Relaxed structures: Cu(001) on Ti2N(111) (anti-rutile structure)

The metal film is strained to fit the substrate, and the learned potential PET-MAD placed it. DFT then relaxed the substrate's upper half and the film's two nearest planes, with the rest of the film rigid.

The substrate's slab alone (24 N and 48 Ti atoms), relaxed in r2SCAN+rVV10:
72
Lattice="5.7764 0 0 -1.0442 16.6705 0 0 0 25.7165" pbc="T T F"
N 1.325 1.003 5.5
N 2.903 6.56 5.5
N 4.48 12.117 5.5
Ti 2.951 2.21 5.557
Ti 4.528 7.767 5.557
Ti 0.329 13.324 5.557
Ti 0.097 2.614 5.78
Ti 4.093 4.924 5.756
Ti 1.674 8.171 5.78
Ti -0.106 10.481 5.756
Ti 3.251 13.728 5.78
Ti 1.471 16.038 5.756
Ti 1.266 5.348 5.913
Ti 2.843 10.905 5.913
Ti 4.42 16.462 5.913
N 4.2 3.179 6.795
N 0.001 8.736 6.795
N 1.578 14.293 6.795
Ti 1.386 1.049 7.737
Ti 2.963 6.606 7.737
Ti 4.54 12.163 7.737
Ti 4.272 1.461 7.94
Ti 2.549 3.717 7.915
N 1.295 5.35 7.95
Ti 0.073 7.018 7.94
Ti 4.126 9.274 7.915
N 2.872 10.907 7.95
Ti 1.65 12.575 7.94
Ti -0.073 14.831 7.915
N 4.45 16.464 7.95
Ti 5.421 4.132 8.15
Ti 1.222 9.689 8.15
Ti 2.799 15.246 8.15
N 2.622 1.981 9.091
N 4.199 7.538 9.091
N 0 13.095 9.091
Ti 1.422 5.349 10.008
Ti 2.999 10.905 10.008
Ti 4.577 16.462 10.008
Ti 0.918 2.488 10.159
N -0.259 4.174 10.23
Ti 2.495 8.045 10.159
N 1.319 9.73 10.23
Ti 4.073 13.601 10.159
N 2.896 15.287 10.23
Ti 2.734 0.312 10.333
Ti 4.312 5.869 10.333
Ti 0.113 11.425 10.333
Ti 3.797 3.015 10.402
Ti -0.402 8.571 10.402
Ti 1.176 14.128 10.402
N 0.916 0.871 11.376
N 2.494 6.428 11.376
N 4.071 11.985 11.376
Ti 4.879 1.288 12.313
Ti -0.188 4.096 12.278
Ti 0.68 6.845 12.313
Ti 1.39 9.652 12.278
Ti 2.257 12.402 12.313
Ti 2.967 15.209 12.278
Ti 2.891 4.781 12.496
Ti 4.468 10.338 12.496
Ti 0.269 15.895 12.496
Ti 2.164 1.947 12.594
N 3.877 3.029 12.611
Ti 3.742 7.504 12.594
N -0.322 8.586 12.611
Ti -0.457 13.061 12.594
N 1.256 14.143 12.611
N 3.144 0.238 12.673
N 4.721 5.795 12.673
N 0.522 11.352 12.673

The strained film alone (60 Cu atoms), relaxed in r2SCAN+rVV10:
60
Lattice="5.7764 0 0 -1.0442 16.6705 0 0 0 25.7165" pbc="T T F"
Cu 2.941 0.601 15.028
Cu 5.182 1.712 15.028
Cu 1.647 2.823 15.028
Cu 3.888 3.935 15.028
Cu 0.352 5.046 15.028
Cu 2.593 6.157 15.028
Cu 4.834 7.269 15.028
Cu 1.299 8.38 15.028
Cu 3.54 9.492 15.028
Cu 0.004 10.603 15.028
Cu 2.245 11.714 15.028
Cu 4.486 12.826 15.028
Cu 0.951 13.937 15.028
Cu 3.192 15.048 15.028
Cu -0.344 16.16 15.028
Cu 4.709 0.045 16.751
Cu 1.174 1.156 16.751
Cu 3.415 2.268 16.751
Cu -0.121 3.379 16.751
Cu 2.12 4.49 16.751
Cu 4.361 5.602 16.751
Cu 0.826 6.713 16.751
Cu 3.066 7.825 16.751
Cu -0.469 8.936 16.751
Cu 1.772 10.047 16.751
Cu 4.013 11.159 16.751
Cu 0.477 12.27 16.751
Cu 2.718 13.382 16.751
Cu -0.817 14.493 16.751
Cu 1.424 15.604 16.751
Cu 2.942 0.601 18.535
Cu 5.183 1.713 18.535
Cu 1.648 2.824 18.535
Cu 3.889 3.936 18.535
Cu 0.353 5.047 18.535
Cu 2.594 6.158 18.535
Cu 4.835 7.27 18.535
Cu 1.3 8.381 18.535
Cu 3.54 9.492 18.535
Cu 0.005 10.604 18.535
Cu 2.246 11.715 18.535
Cu 4.487 12.826 18.535
Cu 0.951 13.938 18.535
Cu 3.192 15.049 18.535
Cu -0.343 16.16 18.535
Cu 4.71 0.046 20.315
Cu 1.174 1.157 20.315
Cu 3.415 2.268 20.315
Cu -0.12 3.38 20.315
Cu 2.121 4.491 20.315
Cu 4.362 5.603 20.315
Cu 0.826 6.714 20.315
Cu 3.067 7.825 20.315
Cu -0.468 8.937 20.315
Cu 1.773 10.048 20.315
Cu 4.014 11.159 20.315
Cu 0.478 12.271 20.315
Cu 2.719 13.382 20.315
Cu -0.816 14.493 20.315
Cu 1.425 15.605 20.315
